Relaxed structures from a DFT study of an adlayer of atomic Cl on Si-terminated MnP-type RhSi(011) (axes b < a < c)

They can include metastable forms and reference structures, such as a clean host or a free molecule. Learned potentials proposed many of the starting structures, and made any amorphous part.

A slab (ClRh48Si48), relaxed in rev-vdW-DF2 with the first 48 atoms held:
97
Lattice="13.2151 0 0 -5.5688 11.9845 0 0 0 22.5" pbc="T T F"
Si 12.645 1.027 6
Si 5.431 1.414 6
Si 7.949 4.023 6
Si 0.735 4.41 6
Si 3.253 7.019 6
Si 9.255 7.406 6
Si -1.443 10.016 6
Si 4.559 10.403 6
Rh 10.353 0.718 6.726
Rh 1.421 2.201 6.726
Rh 5.657 3.714 6.726
Rh 9.94 5.197 6.726
Rh 0.961 6.71 6.726
Rh 5.244 8.194 6.726
Rh -3.735 9.707 6.726
Rh 0.548 11.19 6.726
Rh 3.475 0.243 6.992
Rh 7.711 1.756 6.992
Rh -1.221 3.239 6.992
Rh 3.015 4.752 6.992
Rh 7.298 6.235 6.992
Rh -1.681 7.748 6.992
Rh 2.602 9.231 6.992
Rh 6.838 10.744 6.992
Si 3.701 2.543 7.718
Si 9.702 2.93 7.718
Si -0.995 5.539 7.718
Si 5.006 5.926 7.718
Si 7.524 8.535 7.718
Si 0.31 8.922 7.718
Si 2.828 11.531 7.718
Si -4.386 11.918 7.718
Si 0.161 2.173 8.795
Si 6.162 2.559 8.795
Si 8.68 5.169 8.795
Si 1.466 5.556 8.795
Si 3.984 8.165 8.795
Si -3.23 8.552 8.795
Si -0.712 11.161 8.795
Si 5.289 11.548 8.795
Rh 6.848 0.35 9.521
Rh 11.084 1.863 9.521
Rh 2.152 3.346 9.521
Rh 6.388 4.859 9.521
Rh -2.544 6.343 9.521
Rh 1.692 7.856 9.521
Rh 5.975 9.339 9.521
Rh -3.004 10.852 9.521
Rh 4.223 1.393 9.726
Rh 8.439 2.925 9.728
Rh -0.472 4.391 9.73
Rh 3.742 5.916 9.723
Rh 8.048 7.387 9.714
Rh -0.952 8.913 9.73
Rh 3.352 10.383 9.73
Rh 7.569 11.908 9.731
Si 9.125 0.712 10.476
Si 1.928 1.086 10.488
Si 4.435 3.712 10.484
Si 10.446 4.081 10.478
Si -0.269 6.701 10.48
Si 5.754 7.07 10.472
Si 8.251 9.693 10.485
Si 1.056 10.071 10.48
Si 5.613 0.465 11.662
Si 11.714 0.796 11.666
Si 0.93 3.466 11.668
Si 6.968 3.821 11.703
Si 9.436 6.467 11.659
Si 2.316 6.781 11.662
Si 4.749 9.448 11.673
Si -2.382 9.79 11.667
Rh 7.711 1.588 12.245
Rh 3.03 4.571 12.24
Rh 7.142 6.177 12.217
Rh 3.312 0.175 12.264
Rh -1.38 3.171 12.253
Rh -1.678 7.578 12.26
Rh 2.444 9.159 12.254
Rh 6.837 10.566 12.262
Rh 0.721 1.181 12.509
Rh 5.018 2.637 12.468
Rh 9.229 4.169 12.491
Rh 0.321 5.641 12.498
Rh 4.535 7.141 12.47
Rh 8.842 8.642 12.508
Rh -0.152 10.162 12.503
Rh 4.145 11.634 12.494
Si 9.935 1.959 13.03
Si -1.988 5.344 13.036
Si 0.549 7.947 13.041
Si -4.153 10.946 13.047
Si 1.845 11.341 13.036
Si 2.726 2.363 13.063
Si 6.532 8.313 13.056
Si 5.239 4.953 13.268
Cl 5.492 4.797 15.342

A slab (Cl4Rh48Si48), relaxed in rev-vdW-DF2 with the first 48 atoms held:
100
Lattice="13.2151 0 0 -5.5688 11.9845 0 0 0 22.5" pbc="T T F"
Si 12.645 1.027 6
Si 5.431 1.414 6
Si 7.949 4.023 6
Si 0.735 4.41 6
Si 3.253 7.019 6
Si 9.255 7.406 6
Si -1.443 10.016 6
Si 4.559 10.403 6
Rh 10.353 0.718 6.726
Rh 1.421 2.201 6.726
Rh 5.657 3.714 6.726
Rh 9.94 5.197 6.726
Rh 0.961 6.71 6.726
Rh 5.244 8.194 6.726
Rh -3.735 9.707 6.726
Rh 0.548 11.19 6.726
Rh 3.475 0.243 6.992
Rh 7.711 1.756 6.992
Rh -1.221 3.239 6.992
Rh 3.015 4.752 6.992
Rh 7.298 6.235 6.992
Rh -1.681 7.748 6.992
Rh 2.602 9.231 6.992
Rh 6.838 10.744 6.992
Si 3.701 2.543 7.718
Si 9.702 2.93 7.718
Si -0.995 5.539 7.718
Si 5.006 5.926 7.718
Si 7.524 8.535 7.718
Si 0.31 8.922 7.718
Si 2.828 11.531 7.718
Si -4.386 11.918 7.718
Si 0.161 2.173 8.795
Si 6.162 2.559 8.795
Si 8.68 5.169 8.795
Si 1.466 5.556 8.795
Si 3.984 8.165 8.795
Si -3.23 8.552 8.795
Si -0.712 11.161 8.795
Si 5.289 11.548 8.795
Rh 6.848 0.35 9.521
Rh 11.084 1.863 9.521
Rh 2.152 3.346 9.521
Rh 6.388 4.859 9.521
Rh -2.544 6.343 9.521
Rh 1.692 7.856 9.521
Rh 5.975 9.339 9.521
Rh -3.004 10.852 9.521
Rh 4.229 1.391 9.712
Rh 8.434 2.927 9.722
Rh -0.467 4.387 9.712
Rh 3.738 5.923 9.722
Rh 8.052 7.383 9.712
Rh -0.958 8.919 9.722
Rh 3.357 10.379 9.712
Rh 7.561 11.915 9.722
Si 9.123 0.718 10.477
Si 1.929 1.078 10.47
Si 4.426 3.714 10.477
Si 10.448 4.074 10.47
Si -0.269 6.71 10.477
Si 5.752 7.07 10.47
Si 8.25 9.706 10.477
Si 1.056 10.066 10.47
Si 5.613 0.455 11.673
Si 11.657 0.809 11.706
Si 0.917 3.452 11.673
Si 6.961 3.805 11.706
Si 9.436 6.448 11.673
Si 2.265 6.801 11.706
Si 4.74 9.444 11.673
Si -2.431 9.798 11.706
Rh 3.307 0.176 12.207
Rh 7.709 1.57 12.225
Rh -1.389 3.172 12.207
Rh 3.013 4.566 12.225
Rh 7.13 6.168 12.207
Rh -1.683 7.562 12.225
Rh 2.434 9.164 12.207
Rh 6.836 10.558 12.225
Rh 0.698 1.147 12.458
Rh 5.004 2.634 12.455
Rh 9.217 4.143 12.458
Rh 0.308 5.63 12.455
Rh 4.521 7.139 12.458
Rh 8.827 8.627 12.455
Rh -0.175 10.135 12.458
Rh 4.131 11.623 12.455
Si 2.705 2.329 13.056
Si -1.991 5.325 13.056
Si 6.528 8.321 13.056
Si 1.832 11.317 13.056
Si 9.915 1.953 13.257
Si 5.219 4.949 13.257
Si 0.523 7.945 13.257
Si -4.173 10.941 13.257
Cl 10.18 1.814 15.321
Cl 5.484 4.811 15.321
Cl 0.788 7.807 15.321
Cl -3.908 10.803 15.321

A slab (Cl4Rh48Si48), relaxed in rev-vdW-DF2 with the first 48 atoms held:
100
Lattice="13.2151 0 0 -5.5688 11.9845 0 0 0 22.5" pbc="T T F"
Si 12.645 1.027 6
Si 5.431 1.414 6
Si 7.949 4.023 6
Si 0.735 4.41 6
Si 3.253 7.019 6
Si 9.255 7.406 6
Si -1.443 10.016 6
Si 4.559 10.403 6
Rh 10.353 0.718 6.726
Rh 1.421 2.201 6.726
Rh 5.657 3.714 6.726
Rh 9.94 5.197 6.726
Rh 0.961 6.71 6.726
Rh 5.244 8.194 6.726
Rh -3.735 9.707 6.726
Rh 0.548 11.19 6.726
Rh 3.475 0.243 6.992
Rh 7.711 1.756 6.992
Rh -1.221 3.239 6.992
Rh 3.015 4.752 6.992
Rh 7.298 6.235 6.992
Rh -1.681 7.748 6.992
Rh 2.602 9.231 6.992
Rh 6.838 10.744 6.992
Si 3.701 2.543 7.718
Si 9.702 2.93 7.718
Si -0.995 5.539 7.718
Si 5.006 5.926 7.718
Si 7.524 8.535 7.718
Si 0.31 8.922 7.718
Si 2.828 11.531 7.718
Si -4.386 11.918 7.718
Si 0.161 2.173 8.795
Si 6.162 2.559 8.795
Si 8.68 5.169 8.795
Si 1.466 5.556 8.795
Si 3.984 8.165 8.795
Si -3.23 8.552 8.795
Si -0.712 11.161 8.795
Si 5.289 11.548 8.795
Rh 6.848 0.35 9.521
Rh 11.084 1.863 9.521
Rh 2.152 3.346 9.521
Rh 6.388 4.859 9.521
Rh -2.544 6.343 9.521
Rh 1.692 7.856 9.521
Rh 5.975 9.339 9.521
Rh -3.004 10.852 9.521
Rh 4.234 1.392 9.711
Rh 8.437 2.929 9.713
Rh -0.469 4.389 9.729
Rh 3.738 5.923 9.722
Rh 8.052 7.384 9.712
Rh -0.96 8.919 9.718
Rh 3.356 10.378 9.711
Rh 7.563 11.911 9.724
Si 9.115 0.709 10.464
Si 1.935 1.077 10.47
Si 4.429 3.712 10.477
Si 10.444 4.077 10.484
Si -0.266 6.713 10.478
Si 5.752 7.07 10.469
Si 8.251 9.701 10.48
Si 1.06 10.067 10.473
Si 5.651 0.428 11.709
Si 11.695 0.782 11.677
Si 0.921 3.448 11.679
Si 6.969 3.818 11.703
Si 9.438 6.455 11.665
Si 2.268 6.811 11.707
Si 4.736 9.445 11.673
Si -2.433 9.797 11.702
Rh 3.319 0.173 12.203
Rh 7.71 1.592 12.196
Rh -1.393 3.156 12.248
Rh 3.018 4.567 12.222
Rh 7.132 6.175 12.211
Rh -1.675 7.566 12.224
Rh 2.428 9.174 12.201
Rh 6.838 10.55 12.23
Rh 5.014 2.627 12.449
Rh -0.178 10.13 12.435
Rh 0.713 1.145 12.465
Rh 9.231 4.171 12.499
Rh 0.316 5.629 12.456
Rh 4.521 7.141 12.457
Rh 8.83 8.628 12.464
Rh 4.115 11.616 12.462
Si 9.903 1.936 13.04
Si 2.722 2.329 13.05
Si -1.978 5.352 13.05
Si 6.526 8.319 13.063
Si 5.223 4.945 13.255
Si 0.537 7.959 13.264
Si -4.158 10.938 13.262
Si 1.828 11.303 13.266
Cl 5.48 4.805 15.321
Cl 0.769 7.77 15.325
Cl -3.876 10.797 15.324
Cl 1.577 11.555 15.319

A slab (Cl4Rh48Si48), relaxed in rev-vdW-DF2 with the first 48 atoms held:
100
Lattice="13.2151 0 0 -5.5688 11.9845 0 0 0 22.5" pbc="T T F"
Si 12.645 1.027 6
Si 5.431 1.414 6
Si 7.949 4.023 6
Si 0.735 4.41 6
Si 3.253 7.019 6
Si 9.255 7.406 6
Si -1.443 10.016 6
Si 4.559 10.403 6
Rh 10.353 0.718 6.726
Rh 1.421 2.201 6.726
Rh 5.657 3.714 6.726
Rh 9.94 5.197 6.726
Rh 0.961 6.71 6.726
Rh 5.244 8.194 6.726
Rh -3.735 9.707 6.726
Rh 0.548 11.19 6.726
Rh 3.475 0.243 6.992
Rh 7.711 1.756 6.992
Rh -1.221 3.239 6.992
Rh 3.015 4.752 6.992
Rh 7.298 6.235 6.992
Rh -1.681 7.748 6.992
Rh 2.602 9.231 6.992
Rh 6.838 10.744 6.992
Si 3.701 2.543 7.718
Si 9.702 2.93 7.718
Si -0.995 5.539 7.718
Si 5.006 5.926 7.718
Si 7.524 8.535 7.718
Si 0.31 8.922 7.718
Si 2.828 11.531 7.718
Si -4.386 11.918 7.718
Si 0.161 2.173 8.795
Si 6.162 2.559 8.795
Si 8.68 5.169 8.795
Si 1.466 5.556 8.795
Si 3.984 8.165 8.795
Si -3.23 8.552 8.795
Si -0.712 11.161 8.795
Si 5.289 11.548 8.795
Rh 6.848 0.35 9.521
Rh 11.084 1.863 9.521
Rh 2.152 3.346 9.521
Rh 6.388 4.859 9.521
Rh -2.544 6.343 9.521
Rh 1.692 7.856 9.521
Rh 5.975 9.339 9.521
Rh -3.004 10.852 9.521
Rh 4.234 1.393 9.724
Rh 8.434 2.927 9.711
Rh -0.468 4.389 9.713
Rh 3.737 5.924 9.721
Rh 8.053 7.386 9.714
Rh -0.956 8.914 9.722
Rh 3.356 10.378 9.71
Rh 7.565 11.916 9.729
Si 9.116 0.715 10.477
Si 1.932 1.084 10.475
Si 4.431 3.715 10.471
Si 10.446 4.074 10.475
Si -0.265 6.706 10.486
Si 5.753 7.068 10.462
Si 8.246 9.697 10.473
Si 1.064 10.068 10.481
Si 5.669 0.428 11.715
Si 11.655 0.823 11.718
Si 0.919 3.466 11.665
Si 6.974 3.807 11.701
Si 9.446 6.455 11.675
Si 2.264 6.816 11.706
Si 4.726 9.444 11.669
Si -2.383 9.768 11.666
Rh 3.318 0.167 12.234
Rh 7.728 1.586 12.203
Rh -1.384 3.177 12.211
Rh 3.026 4.575 12.219
Rh 7.139 6.171 12.201
Rh -1.673 7.555 12.239
Rh 2.428 9.174 12.21
Rh 6.824 10.567 12.234
Rh 5.017 2.623 12.442
Rh 4.123 11.618 12.447
Rh 0.712 1.173 12.487
Rh 9.225 4.151 12.468
Rh 0.32 5.637 12.469
Rh 4.524 7.135 12.453
Rh 8.831 8.64 12.495
Rh -0.164 10.136 12.452
Si 2.725 2.357 13.035
Si 6.519 8.312 13.04
Si -4.158 10.947 13.02
Si -1.985 5.324 13.067
Si 9.904 1.946 13.271
Si 5.232 4.944 13.252
Si 0.544 7.956 13.28
Si 1.85 11.319 13.28
Cl 10.218 1.844 15.329
Cl 5.495 4.794 15.315
Cl 0.783 7.76 15.341
Cl 1.568 11.529 15.331

A slab (Cl4Rh48Si48), relaxed in rev-vdW-DF2 with the first 48 atoms held:
100
Lattice="13.2151 0 0 -5.5688 11.9845 0 0 0 22.5" pbc="T T F"
Si 12.645 1.027 6
Si 5.431 1.414 6
Si 7.949 4.023 6
Si 0.735 4.41 6
Si 3.253 7.019 6
Si 9.255 7.406 6
Si -1.443 10.016 6
Si 4.559 10.403 6
Rh 10.353 0.718 6.726
Rh 1.421 2.201 6.726
Rh 5.657 3.714 6.726
Rh 9.94 5.197 6.726
Rh 0.961 6.71 6.726
Rh 5.244 8.194 6.726
Rh -3.735 9.707 6.726
Rh 0.548 11.19 6.726
Rh 3.475 0.243 6.992
Rh 7.711 1.756 6.992
Rh -1.221 3.239 6.992
Rh 3.015 4.752 6.992
Rh 7.298 6.235 6.992
Rh -1.681 7.748 6.992
Rh 2.602 9.231 6.992
Rh 6.838 10.744 6.992
Si 3.701 2.543 7.718
Si 9.702 2.93 7.718
Si -0.995 5.539 7.718
Si 5.006 5.926 7.718
Si 7.524 8.535 7.718
Si 0.31 8.922 7.718
Si 2.828 11.531 7.718
Si -4.386 11.918 7.718
Si 0.161 2.173 8.795
Si 6.162 2.559 8.795
Si 8.68 5.169 8.795
Si 1.466 5.556 8.795
Si 3.984 8.165 8.795
Si -3.23 8.552 8.795
Si -0.712 11.161 8.795
Si 5.289 11.548 8.795
Rh 6.848 0.35 9.521
Rh 11.084 1.863 9.521
Rh 2.152 3.346 9.521
Rh 6.388 4.859 9.521
Rh -2.544 6.343 9.521
Rh 1.692 7.856 9.521
Rh 5.975 9.339 9.521
Rh -3.004 10.852 9.521
Rh 4.229 1.391 9.71
Rh 8.434 2.923 9.72
Rh -0.462 4.387 9.71
Rh 3.742 5.92 9.715
Rh 8.055 7.386 9.726
Rh -0.956 8.921 9.712
Rh 3.354 10.381 9.728
Rh 7.559 11.915 9.717
Si 9.128 0.717 10.481
Si 1.933 1.079 10.47
Si 4.421 3.7 10.468
Si 10.46 4.074 10.473
Si -0.275 6.7 10.463
Si 5.754 7.073 10.483
Si 8.256 9.708 10.478
Si 1.052 10.07 10.484
Si 5.61 0.463 11.665
Si 11.658 0.819 11.704
Si 0.951 3.425 11.709
Si 6.997 3.778 11.674
Si 9.479 6.418 11.716
Si 2.315 6.788 11.673
Si 4.746 9.448 11.671
Si -2.419 9.82 11.705
Rh 3.302 0.192 12.203
Rh 7.719 1.567 12.229
Rh -1.381 3.18 12.199
Rh 3.016 4.58 12.203
Rh 7.137 6.149 12.241
Rh -1.677 7.586 12.193
Rh 6.849 10.564 12.221
Rh 2.432 9.155 12.254
Rh 0.696 1.144 12.433
Rh 9.23 4.136 12.442
Rh 8.845 8.618 12.449
Rh 4.991 2.629 12.47
Rh 0.303 5.618 12.454
Rh 4.55 7.165 12.507
Rh -0.161 10.165 12.499
Rh 4.142 11.623 12.463
Si 5.219 4.93 13.048
Si 0.516 7.924 13.037
Si 6.559 8.348 13.043
Si 1.843 11.343 13.057
Si 9.943 1.964 13.268
Si 2.699 2.312 13.273
Si -1.975 5.311 13.261
Si -4.156 10.953 13.262
Cl 10.19 1.772 15.327
Cl 2.442 2.561 15.325
Cl -2.209 5.559 15.316
Cl -3.934 10.762 15.325

A slab (Cl6Rh48Si48), relaxed in rev-vdW-DF2 with the first 48 atoms held:
102
Lattice="13.2151 0 0 -5.5688 11.9845 0 0 0 22.5" pbc="T T F"
Si 12.645 1.027 6
Si 5.431 1.414 6
Si 7.949 4.023 6
Si 0.735 4.41 6
Si 3.253 7.019 6
Si 9.255 7.406 6
Si -1.443 10.016 6
Si 4.559 10.403 6
Rh 10.353 0.718 6.726
Rh 1.421 2.201 6.726
Rh 5.657 3.714 6.726
Rh 9.94 5.197 6.726
Rh 0.961 6.71 6.726
Rh 5.244 8.194 6.726
Rh -3.735 9.707 6.726
Rh 0.548 11.19 6.726
Rh 3.475 0.243 6.992
Rh 7.711 1.756 6.992
Rh -1.221 3.239 6.992
Rh 3.015 4.752 6.992
Rh 7.298 6.235 6.992
Rh -1.681 7.748 6.992
Rh 2.602 9.231 6.992
Rh 6.838 10.744 6.992
Si 3.701 2.543 7.718
Si 9.702 2.93 7.718
Si -0.995 5.539 7.718
Si 5.006 5.926 7.718
Si 7.524 8.535 7.718
Si 0.31 8.922 7.718
Si 2.828 11.531 7.718
Si -4.386 11.918 7.718
Si 0.161 2.173 8.795
Si 6.162 2.559 8.795
Si 8.68 5.169 8.795
Si 1.466 5.556 8.795
Si 3.984 8.165 8.795
Si -3.23 8.552 8.795
Si -0.712 11.161 8.795
Si 5.289 11.548 8.795
Rh 6.848 0.35 9.521
Rh 11.084 1.863 9.521
Rh 2.152 3.346 9.521
Rh 6.388 4.859 9.521
Rh -2.544 6.343 9.521
Rh 1.692 7.856 9.521
Rh 5.975 9.339 9.521
Rh -3.004 10.852 9.521
Rh 4.239 1.393 9.711
Rh 8.433 2.932 9.711
Rh -0.463 4.389 9.714
Rh 3.738 5.927 9.724
Rh 8.062 7.386 9.711
Rh -0.959 8.924 9.712
Rh 3.359 10.38 9.714
Rh 7.561 11.92 9.724
Si 9.113 0.719 10.48
Si 1.938 1.076 10.464
Si 4.426 3.715 10.474
Si 10.456 4.075 10.481
Si -0.279 6.712 10.48
Si 5.761 7.069 10.464
Si 8.249 9.707 10.474
Si 1.064 10.067 10.481
Si 5.669 0.437 11.714
Si 11.655 0.828 11.719
Si 0.914 3.46 11.677
Si 6.97 3.811 11.705
Si 9.492 6.429 11.714
Si 2.264 6.819 11.718
Si 4.738 9.452 11.676
Si -2.421 9.803 11.704
Rh 3.325 0.182 12.198
Rh 7.73 1.59 12.208
Rh -1.391 3.185 12.209
Rh 3.017 4.574 12.218
Rh 7.148 6.174 12.199
Rh -1.663 7.582 12.208
Rh 2.431 9.177 12.209
Rh 6.84 10.566 12.218
Rh 5.014 2.634 12.448
Rh 9.224 4.15 12.443
Rh 0.302 5.634 12.446
Rh 8.837 8.627 12.448
Rh -0.168 10.142 12.443
Rh 4.125 11.624 12.445
Rh 0.707 1.151 12.451
Rh 4.531 7.143 12.451
Si 2.716 2.333 13.043
Si 6.539 8.326 13.043
Si 9.911 1.96 13.281
Si 5.233 4.952 13.251
Si -1.98 5.329 13.279
Si 0.523 7.953 13.28
Si -4.16 10.944 13.251
Si 1.844 11.322 13.28
Cl 10.213 1.808 15.33
Cl 5.503 4.822 15.311
Cl -2.251 5.544 15.328
Cl 0.821 7.797 15.33
Cl -3.888 10.814 15.31
Cl 1.57 11.534 15.328

A slab (Cl6Rh48Si48), relaxed in rev-vdW-DF2 with the first 48 atoms held:
102
Lattice="13.2151 0 0 -5.5688 11.9845 0 0 0 22.5" pbc="T T F"
Si 12.645 1.027 6
Si 5.431 1.414 6
Si 7.949 4.023 6
Si 0.735 4.41 6
Si 3.253 7.019 6
Si 9.255 7.406 6
Si -1.443 10.016 6
Si 4.559 10.403 6
Rh 10.353 0.718 6.726
Rh 1.421 2.201 6.726
Rh 5.657 3.714 6.726
Rh 9.94 5.197 6.726
Rh 0.961 6.71 6.726
Rh 5.244 8.194 6.726
Rh -3.735 9.707 6.726
Rh 0.548 11.19 6.726
Rh 3.475 0.243 6.992
Rh 7.711 1.756 6.992
Rh -1.221 3.239 6.992
Rh 3.015 4.752 6.992
Rh 7.298 6.235 6.992
Rh -1.681 7.748 6.992
Rh 2.602 9.231 6.992
Rh 6.838 10.744 6.992
Si 3.701 2.543 7.718
Si 9.702 2.93 7.718
Si -0.995 5.539 7.718
Si 5.006 5.926 7.718
Si 7.524 8.535 7.718
Si 0.31 8.922 7.718
Si 2.828 11.531 7.718
Si -4.386 11.918 7.718
Si 0.161 2.173 8.795
Si 6.162 2.559 8.795
Si 8.68 5.169 8.795
Si 1.466 5.556 8.795
Si 3.984 8.165 8.795
Si -3.23 8.552 8.795
Si -0.712 11.161 8.795
Si 5.289 11.548 8.795
Rh 6.848 0.35 9.521
Rh 11.084 1.863 9.521
Rh 2.152 3.346 9.521
Rh 6.388 4.859 9.521
Rh -2.544 6.343 9.521
Rh 1.692 7.856 9.521
Rh 5.975 9.339 9.521
Rh -3.004 10.852 9.521
Rh 4.238 1.391 9.71
Rh 8.434 2.931 9.714
Rh -0.458 4.391 9.713
Rh 3.737 5.928 9.712
Rh 8.055 7.387 9.715
Rh -0.959 8.923 9.721
Rh 3.36 10.379 9.711
Rh 7.561 11.919 9.723
Si 9.113 0.717 10.474
Si 1.944 1.078 10.476
Si 4.418 3.713 10.47
Si 10.455 4.072 10.471
Si -0.268 6.712 10.478
Si 5.753 7.069 10.473
Si 8.25 9.709 10.482
Si 1.065 10.068 10.475
Si 5.657 0.434 11.712
Si 11.655 0.813 11.717
Si 0.972 3.433 11.715
Si 6.969 3.814 11.714
Si 9.445 6.454 11.677
Si 2.275 6.819 11.708
Si 4.738 9.446 11.676
Si -2.431 9.81 11.709
Rh 3.316 0.189 12.201
Rh 7.721 1.59 12.2
Rh -1.369 3.173 12.2
Rh 3.037 4.588 12.2
Rh 7.138 6.172 12.207
Rh -1.672 7.567 12.224
Rh 2.429 9.18 12.206
Rh 6.836 10.562 12.224
Rh 0.703 1.146 12.433
Rh 5.002 2.623 12.428
Rh 0.326 5.63 12.448
Rh -0.175 10.137 12.434
Rh 4.116 11.62 12.442
Rh 9.232 4.146 12.462
Rh 4.531 7.145 12.466
Rh 8.833 8.635 12.461
Si -1.973 5.326 13.048
Si 6.532 8.327 13.061
Si 9.911 1.945 13.265
Si 2.726 2.328 13.265
Si 5.215 4.933 13.266
Si 0.538 7.958 13.266
Si -4.155 10.962 13.262
Si 1.837 11.32 13.275
Cl 10.241 1.847 15.316
Cl 2.461 2.539 15.314
Cl 5.538 4.825 15.318
Cl 0.766 7.771 15.324
Cl -3.918 10.78 15.321
Cl 1.558 11.54 15.321

A slab (Cl6Rh48Si48), relaxed in rev-vdW-DF2 with the first 48 atoms held:
102
Lattice="13.2151 0 0 -5.5688 11.9845 0 0 0 22.5" pbc="T T F"
Si 12.645 1.027 6
Si 5.431 1.414 6
Si 7.949 4.023 6
Si 0.735 4.41 6
Si 3.253 7.019 6
Si 9.255 7.406 6
Si -1.443 10.016 6
Si 4.559 10.403 6
Rh 10.353 0.718 6.726
Rh 1.421 2.201 6.726
Rh 5.657 3.714 6.726
Rh 9.94 5.197 6.726
Rh 0.961 6.71 6.726
Rh 5.244 8.194 6.726
Rh -3.735 9.707 6.726
Rh 0.548 11.19 6.726
Rh 3.475 0.243 6.992
Rh 7.711 1.756 6.992
Rh -1.221 3.239 6.992
Rh 3.015 4.752 6.992
Rh 7.298 6.235 6.992
Rh -1.681 7.748 6.992
Rh 2.602 9.231 6.992
Rh 6.838 10.744 6.992
Si 3.701 2.543 7.718
Si 9.702 2.93 7.718
Si -0.995 5.539 7.718
Si 5.006 5.926 7.718
Si 7.524 8.535 7.718
Si 0.31 8.922 7.718
Si 2.828 11.531 7.718
Si -4.386 11.918 7.718
Si 0.161 2.173 8.795
Si 6.162 2.559 8.795
Si 8.68 5.169 8.795
Si 1.466 5.556 8.795
Si 3.984 8.165 8.795
Si -3.23 8.552 8.795
Si -0.712 11.161 8.795
Si 5.289 11.548 8.795
Rh 6.848 0.35 9.521
Rh 11.084 1.863 9.521
Rh 2.152 3.346 9.521
Rh 6.388 4.859 9.521
Rh -2.544 6.343 9.521
Rh 1.692 7.856 9.521
Rh 5.975 9.339 9.521
Rh -3.004 10.852 9.521
Rh 4.238 1.392 9.711
Rh 8.435 2.927 9.713
Rh -0.458 4.389 9.713
Rh 3.74 5.929 9.714
Rh 8.059 7.388 9.727
Rh -0.96 8.924 9.71
Rh 3.359 10.381 9.712
Rh 7.559 11.92 9.72
Si 9.116 0.714 10.481
Si 1.942 1.077 10.467
Si 4.418 3.706 10.461
Si 10.463 4.074 10.482
Si -0.277 6.711 10.478
Si 5.756 7.073 10.479
Si 8.253 9.71 10.475
Si 1.063 10.068 10.478
Si 5.664 0.439 11.714
Si 11.653 0.826 11.716
Si 0.954 3.433 11.712
Si 7.012 3.782 11.674
Si 9.498 6.426 11.72
Si 2.274 6.834 11.716
Si 4.739 9.458 11.668
Si -2.418 9.814 11.706
Rh 3.32 0.194 12.196
Rh 7.731 1.579 12.21
Rh -1.377 3.182 12.206
Rh 3.017 4.597 12.19
Rh 7.143 6.157 12.235
Rh -1.657 7.585 12.206
Rh 2.431 9.185 12.211
Rh 6.848 10.571 12.217
Rh 0.705 1.146 12.426
Rh 0.313 5.627 12.436
Rh 8.845 8.624 12.447
Rh -0.166 10.147 12.441
Rh 4.998 2.629 12.453
Rh 9.241 4.147 12.451
Rh 4.545 7.17 12.495
Rh 4.128 11.624 12.453
Si 5.221 4.934 13.03
Si 6.553 8.352 13.036
Si 9.926 1.955 13.284
Si 2.712 2.321 13.257
Si -1.958 5.329 13.273
Si 0.525 7.95 13.277
Si -4.148 10.959 13.255
Si 1.841 11.321 13.287
Cl 10.244 1.799 15.33
Cl 2.474 2.579 15.306
Cl -2.22 5.541 15.323
Cl 0.82 7.799 15.327
Cl -3.906 10.783 15.312
Cl 1.569 11.537 15.334

A slab (Cl8Rh48Si48), relaxed in rev-vdW-DF2 with the first 48 atoms held:
104
Lattice="13.2151 0 0 -5.5688 11.9845 0 0 0 22.5" pbc="T T F"
Si 12.645 1.027 6
Si 5.431 1.414 6
Si 7.949 4.023 6
Si 0.735 4.41 6
Si 3.253 7.019 6
Si 9.255 7.406 6
Si -1.443 10.016 6
Si 4.559 10.403 6
Rh 10.353 0.718 6.726
Rh 1.421 2.201 6.726
Rh 5.657 3.714 6.726
Rh 9.94 5.197 6.726
Rh 0.961 6.71 6.726
Rh 5.244 8.194 6.726
Rh -3.735 9.707 6.726
Rh 0.548 11.19 6.726
Rh 3.475 0.243 6.992
Rh 7.711 1.756 6.992
Rh -1.221 3.239 6.992
Rh 3.015 4.752 6.992
Rh 7.298 6.235 6.992
Rh -1.681 7.748 6.992
Rh 2.602 9.231 6.992
Rh 6.838 10.744 6.992
Si 3.701 2.543 7.718
Si 9.702 2.93 7.718
Si -0.995 5.539 7.718
Si 5.006 5.926 7.718
Si 7.524 8.535 7.718
Si 0.31 8.922 7.718
Si 2.828 11.531 7.718
Si -4.386 11.918 7.718
Si 0.161 2.173 8.795
Si 6.162 2.559 8.795
Si 8.68 5.169 8.795
Si 1.466 5.556 8.795
Si 3.984 8.165 8.795
Si -3.23 8.552 8.795
Si -0.712 11.161 8.795
Si 5.289 11.548 8.795
Rh 6.848 0.35 9.521
Rh 11.084 1.863 9.521
Rh 2.152 3.346 9.521
Rh 6.388 4.859 9.521
Rh -2.544 6.343 9.521
Rh 1.692 7.856 9.521
Rh 5.975 9.339 9.521
Rh -3.004 10.852 9.521
Rh 4.243 1.396 9.714
Rh 8.434 2.937 9.714
Rh -0.453 4.392 9.714
Rh 3.738 5.934 9.714
Rh 8.066 7.388 9.714
Rh -0.958 8.93 9.714
Rh 3.37 10.384 9.714
Rh 7.561 11.926 9.714
Si 9.111 0.722 10.477
Si 1.948 1.077 10.476
Si 4.415 3.718 10.477
Si 10.468 4.073 10.476
Si -0.281 6.715 10.477
Si 5.772 7.069 10.476
Si 8.238 9.711 10.477
Si 1.076 10.065 10.476
Si 5.671 0.447 11.718
Si 11.667 0.837 11.719
Si 0.975 3.443 11.719
Si 6.971 3.833 11.719
Si 9.494 6.439 11.718
Si 2.275 6.829 11.719
Si 4.798 9.435 11.718
Si -2.421 9.825 11.72
Rh 3.327 0.198 12.205
Rh 7.733 1.602 12.205
Rh -1.369 3.194 12.205
Rh 3.037 4.598 12.205
Rh 7.15 6.19 12.205
Rh -1.659 7.595 12.205
Rh 2.454 9.186 12.205
Rh 6.86 10.591 12.205
Rh 0.718 1.16 12.434
Rh 5.01 2.638 12.435
Rh 9.237 4.157 12.434
Rh 0.314 5.634 12.435
Rh 4.541 7.153 12.434
Rh 8.833 8.63 12.435
Rh -0.155 10.149 12.434
Rh 4.137 11.626 12.435
Si 9.926 1.965 13.271
Si 2.732 2.338 13.271
Si 5.23 4.961 13.271
Si -1.964 5.334 13.271
Si 0.534 7.957 13.271
Si 6.555 8.33 13.271
Si -4.162 10.953 13.271
Si 1.859 11.326 13.271
Cl 10.233 1.827 15.317
Cl 2.477 2.559 15.317
Cl 5.537 4.823 15.317
Cl -2.219 5.555 15.318
Cl 0.841 7.819 15.317
Cl 6.301 8.55 15.318
Cl -3.854 10.815 15.317
Cl 1.604 11.547 15.318
